Relaxed structures from a DFT study of the reaction In* + SnCl4(g) → [1 Sn in In's place, with 1 Cl adsorbed]* + InCl3(g) at a top In atom (originally bonded to 5 O) on bare bixbyite In2O3(111)

They can include metastable forms and reference structures, such as a clean host or a free molecule. Learned potentials proposed many of the starting structures, and made any amorphous part.

A slab (ClIn47O72Sn), relaxed in r2SCAN+rVV10 with the first 40 atoms held:
121
Lattice="14.3236 0 0 -7.1618 12.4046 0 0 0 27.5" pbc="T T F"
O -0.072 6.263 6
O 1.769 9.211 6
O -1.705 9.331 6
O 3.417 6.011 6.369
O -3.668 6.436 6.37
O 0.243 12.359 6.369
O 10.505 0.03 6.508
O 8.788 2.981 6.468
O 1.933 3.287 6.508
O 5.347 3.3 6.468
O 7.343 6.12 6.468
O 9.039 9.083 6.508
In -0.003 8.268 6.784
In 6.966 1.944 6.857
In 9.152 5.06 6.857
In 5.36 5.396 6.857
In -1.804 5.543 6.966
In 3.259 8.071 6.965
In -1.463 11.191 6.966
In 10.611 2.016 7.104
In 3.6 2.203 7.105
In 1.517 5.307 7.093
In 7.267 8.181 7.105
In -3.327 8.433 7.094
In 1.802 11.065 7.093
In 0.326 2.225 7.333
In -5.4 11.005 7.333
In 5.066 11.575 7.333
O 1.904 0.682 7.372
O 12.775 1.308 7.37
O 6.798 10.41 7.373
O 5.116 0.781 7.595
O 11.085 4.04 7.595
O 5.277 7.579 7.595
O -0.346 4.232 7.854
O 3.665 9.989 7.854
O -3.326 10.585 7.854
O 1.596 7.308 8.069
O -1.633 7.364 8.07
O 0.03 10.133 8.069
O 7.216 2.2 8.956
O 5.468 5.046 8.958
O 8.815 5.157 8.956
O 10.516 1.814 9.235
O 3.496 2.381 9.233
O 7.479 8.197 9.242
O 1.92 4.874 9.335
O -3.915 8.295 9.37
O 1.976 11.657 9.369
O 0.314 1.981 9.472
O -5.596 11.159 9.479
O 5.285 11.68 9.467
In 5.352 1.265 9.733
In 12.583 1.358 9.831
In 10.541 3.989 9.752
In 5.576 7.128 9.785
In 6.855 10.219 9.836
In 2.045 0.849 9.885
In 0.001 4.132 9.976
In 7.184 4.139 9.952
In -3.587 10.334 9.975
In 3.58 10.348 9.971
In 3.786 4.304 10.116
In 1.729 6.915 10.127
In -2.047 7.433 10.121
In 0.308 10.448 10.115
In 8.716 1.146 10.194
In 8.969 6.983 10.195
O -0.334 6.256 10.479
O 1.889 9.017 10.451
O -1.573 9.53 10.479
O -1.934 3.391 10.579
O 5.178 9.042 10.584
O -3.249 12.377 10.591
O 6.83 0.064 10.707
O 10.838 5.881 10.714
O 3.793 6.433 10.758
O 5.569 3.08 10.994
O 8.87 3.213 10.982
O 7.099 6.058 10.988
O 12.73 0.95 11.88
O 7.134 10.533 11.888
O 1.689 0.98 11.956
O 0.358 4.025 12.083
O -3.839 10.083 12.096
O 3.481 10.7 12.096
O 3.344 4.093 12.194
O 9.002 0.713 12.399
O 1.508 7 12.439
O 9.201 7.479 12.358
In -0.312 6.014 12.64
O -1.905 7.572 12.587
In 2.099 9.097 12.591
In -1.767 9.651 12.615
O 0.355 10.26 12.563
In 7.033 0.07 12.831
In 10.727 6.066 12.844
In -1.508 2.952 12.855
In 5.343 9.581 12.856
In -3.834 12.243 12.853
In 11.067 0.192 12.996
Sn 5.147 3.209 12.975
In 3.538 6.149 12.957
In 8.62 9.472 12.987
In 1.807 2.83 13.145
In 8.96 2.879 13.079
In 7.346 6.302 13.08
In 0.011 0.006 13.17
O 6.887 2.206 13.414
O -1.944 4.963 13.429
O 5.529 5.156 13.433
O 3.804 8.191 13.401
O -1.889 11.585 13.442
O 8.964 4.96 13.477
O 3.792 1.871 13.589
O 10.899 2.25 13.566
O 6.906 8.281 13.571
O -5.448 11.339 13.947
O 5.397 11.442 13.941
O 0.049 1.99 13.97
Cl 2.164 4.935 14.82

A slab (ClIn47O72Sn), relaxed in r2SCAN+rVV10 with the first 40 atoms held:
121
Lattice="14.3236 0 0 -7.1618 12.4046 0 0 0 27.5" pbc="T T F"
O -0.072 6.263 6
O 1.769 9.211 6
O -1.705 9.331 6
O 3.417 6.011 6.369
O -3.668 6.436 6.37
O 0.243 12.359 6.369
O 10.505 0.03 6.508
O 8.788 2.981 6.468
O 1.933 3.287 6.508
O 5.347 3.3 6.468
O 7.343 6.12 6.468
O 9.039 9.083 6.508
In -0.003 8.268 6.784
In 6.966 1.944 6.857
In 9.152 5.06 6.857
In 5.36 5.396 6.857
In -1.804 5.543 6.966
In 3.259 8.071 6.965
In -1.463 11.191 6.966
In 10.611 2.016 7.104
In 3.6 2.203 7.105
In 1.517 5.307 7.093
In 7.267 8.181 7.105
In -3.327 8.433 7.094
In 1.802 11.065 7.093
In 0.326 2.225 7.333
In -5.4 11.005 7.333
In 5.066 11.575 7.333
O 1.904 0.682 7.372
O 12.775 1.308 7.37
O 6.798 10.41 7.373
O 5.116 0.781 7.595
O 11.085 4.04 7.595
O 5.277 7.579 7.595
O -0.346 4.232 7.854
O 3.665 9.989 7.854
O -3.326 10.585 7.854
O 1.596 7.308 8.069
O -1.633 7.364 8.07
O 0.03 10.133 8.069
O 8.808 5.182 8.945
O 7.187 2.216 8.967
O 5.458 5.047 8.959
O 10.515 1.826 9.232
O 3.496 2.381 9.243
O 7.485 8.203 9.235
O 1.97 11.646 9.348
O 1.92 4.871 9.37
O -3.925 8.29 9.351
O 0.301 1.979 9.481
O -5.602 11.143 9.469
O 5.284 11.682 9.469
In 10.535 3.994 9.75
In 2.042 0.826 9.83
In 5.365 1.244 9.763
In 5.599 7.139 9.755
In 6.846 10.219 9.829
In 12.561 1.345 9.89
In -0.014 4.13 9.977
In 7.176 4.157 9.951
In -3.592 10.324 9.964
In 3.573 10.353 9.981
In 3.782 4.293 10.143
In 1.729 6.926 10.12
In -2.052 7.443 10.113
In 0.303 10.455 10.13
In 8.704 1.153 10.171
In 8.972 6.984 10.189
O -1.597 9.527 10.446
O -0.312 6.278 10.483
O 1.909 8.99 10.486
O -1.935 3.398 10.598
O 5.179 9.033 10.58
O -3.263 12.368 10.572
O 10.851 5.886 10.709
O 3.804 6.432 10.711
O 6.834 0.068 10.757
O 5.496 3.133 11.014
O 8.859 3.287 10.965
O 7.085 6.073 10.993
O 1.675 0.919 11.899
O 12.672 0.946 11.944
O 7.134 10.543 11.879
O 0.368 4.043 12.093
O -3.845 10.08 12.086
O 3.5 10.699 12.095
O 9.062 0.812 12.237
O 9.209 7.491 12.344
O 3.299 4.199 12.369
O 0.329 10.201 12.432
In -0.324 6.045 12.618
O 1.557 6.957 12.585
O -1.909 7.581 12.571
In 2.103 9.142 12.65
In -1.769 9.668 12.588
In 10.735 6.071 12.839
In 3.684 6.262 12.83
In -3.804 12.218 12.833
In -1.545 2.942 12.881
In 5.353 9.624 12.855
In 1.794 2.732 12.978
Sn 5.178 3.212 13.009
In 8.619 9.486 12.983
In 0.045 12.402 12.965
In 8.976 2.888 13.057
In 7.384 6.323 13.081
In 14.304 -0.001 13.172
In 10.959 0.165 13.163
O 6.907 2.228 13.41
O -1.926 4.975 13.433
O 3.833 8.225 13.431
O -1.852 11.597 13.406
O 3.767 1.884 13.539
O 8.982 4.979 13.482
O 5.543 5.184 13.455
O 10.89 2.278 13.636
O 6.91 8.294 13.565
O -5.443 11.358 13.932
O 0.089 2.011 13.955
O 5.412 11.441 13.975
Cl 1.753 11.745 14.835

A slab (ClIn47O72Sn), relaxed in r2SCAN+rVV10 with the first 40 atoms held:
121
Lattice="14.3236 0 0 -7.1618 12.4046 0 0 0 27.5" pbc="T T F"
O -0.072 6.263 6
O 1.769 9.211 6
O -1.705 9.331 6
O 3.417 6.011 6.369
O -3.668 6.436 6.37
O 0.243 12.359 6.369
O 10.505 0.03 6.508
O 8.788 2.981 6.468
O 1.933 3.287 6.508
O 5.347 3.3 6.468
O 7.343 6.12 6.468
O 9.039 9.083 6.508
In -0.003 8.268 6.784
In 6.966 1.944 6.857
In 9.152 5.06 6.857
In 5.36 5.396 6.857
In -1.804 5.543 6.966
In 3.259 8.071 6.965
In -1.463 11.191 6.966
In 10.611 2.016 7.104
In 3.6 2.203 7.105
In 1.517 5.307 7.093
In 7.267 8.181 7.105
In -3.327 8.433 7.094
In 1.802 11.065 7.093
In 0.326 2.225 7.333
In -5.4 11.005 7.333
In 5.066 11.575 7.333
O 1.904 0.682 7.372
O 12.775 1.308 7.37
O 6.798 10.41 7.373
O 5.116 0.781 7.595
O 11.085 4.04 7.595
O 5.277 7.579 7.595
O -0.346 4.232 7.854
O 3.665 9.989 7.854
O -3.326 10.585 7.854
O 1.596 7.308 8.069
O -1.633 7.364 8.07
O 0.03 10.133 8.069
O 5.471 5.031 8.943
O 8.797 5.156 8.942
O 7.198 2.224 8.953
O 10.518 1.816 9.237
O 3.486 2.382 9.238
O 7.485 8.204 9.237
O 1.923 4.864 9.354
O -3.923 8.293 9.355
O 1.978 11.655 9.373
O 0.319 1.992 9.477
O -5.595 11.134 9.475
O 5.272 11.68 9.474
In 5.34 1.274 9.725
In 10.534 3.979 9.742
In 5.614 7.137 9.745
In 2.042 0.815 9.832
In 12.589 1.357 9.84
In 6.845 10.225 9.837
In 7.176 4.146 9.943
In -0.014 4.159 9.992
In -3.562 10.317 9.99
In 3.558 10.326 9.999
In 3.787 4.301 10.12
In 1.727 6.911 10.122
In -2.057 7.44 10.126
In 0.308 10.456 10.125
In 8.709 1.152 10.183
In 8.972 6.976 10.177
O -0.326 6.269 10.492
O 1.891 8.989 10.498
O -1.573 9.545 10.486
O -1.931 3.392 10.586
O 5.177 9.035 10.588
O -3.254 12.373 10.579
O 6.823 0.123 10.682
O 10.807 5.852 10.683
O 3.848 6.421 10.675
O 5.501 3.129 11.005
O 8.854 3.22 10.975
O 7.089 6.055 10.985
O 1.674 0.907 11.901
O 12.735 0.962 11.893
O 7.124 10.538 11.89
O 0.363 4.067 12.117
O -3.814 10.064 12.119
O 3.454 10.683 12.133
O 3.306 4.186 12.344
O 9.181 7.474 12.338
O 8.999 0.749 12.399
O 1.64 6.862 12.378
O -2.019 7.547 12.388
O 0.376 10.383 12.377
In -0.32 6.139 12.68
In 1.998 9.062 12.686
In -1.687 9.606 12.674
In 7.023 0.088 12.801
In 10.725 6.054 12.809
In 3.707 6.266 12.791
In -3.819 12.189 12.834
In -1.506 2.984 12.859
In 5.325 9.608 12.858
In 11.055 0.197 12.989
In 1.788 2.733 12.965
Sn 5.142 3.226 12.993
In 8.622 9.472 12.974
In 8.969 2.886 13.069
In 7.377 6.324 13.07
In 7.161 12.397 13.175
O 6.872 2.232 13.408
O -1.924 4.997 13.434
O 5.54 5.185 13.45
O 3.797 8.223 13.432
O -1.875 11.579 13.442
O 3.76 1.871 13.531
O 8.968 4.961 13.476
O 10.91 2.265 13.564
O 6.893 8.292 13.563
O -5.454 11.341 13.943
O 0.088 2.002 13.95
O 5.39 11.461 13.953
Cl 0.033 8.273 14.54
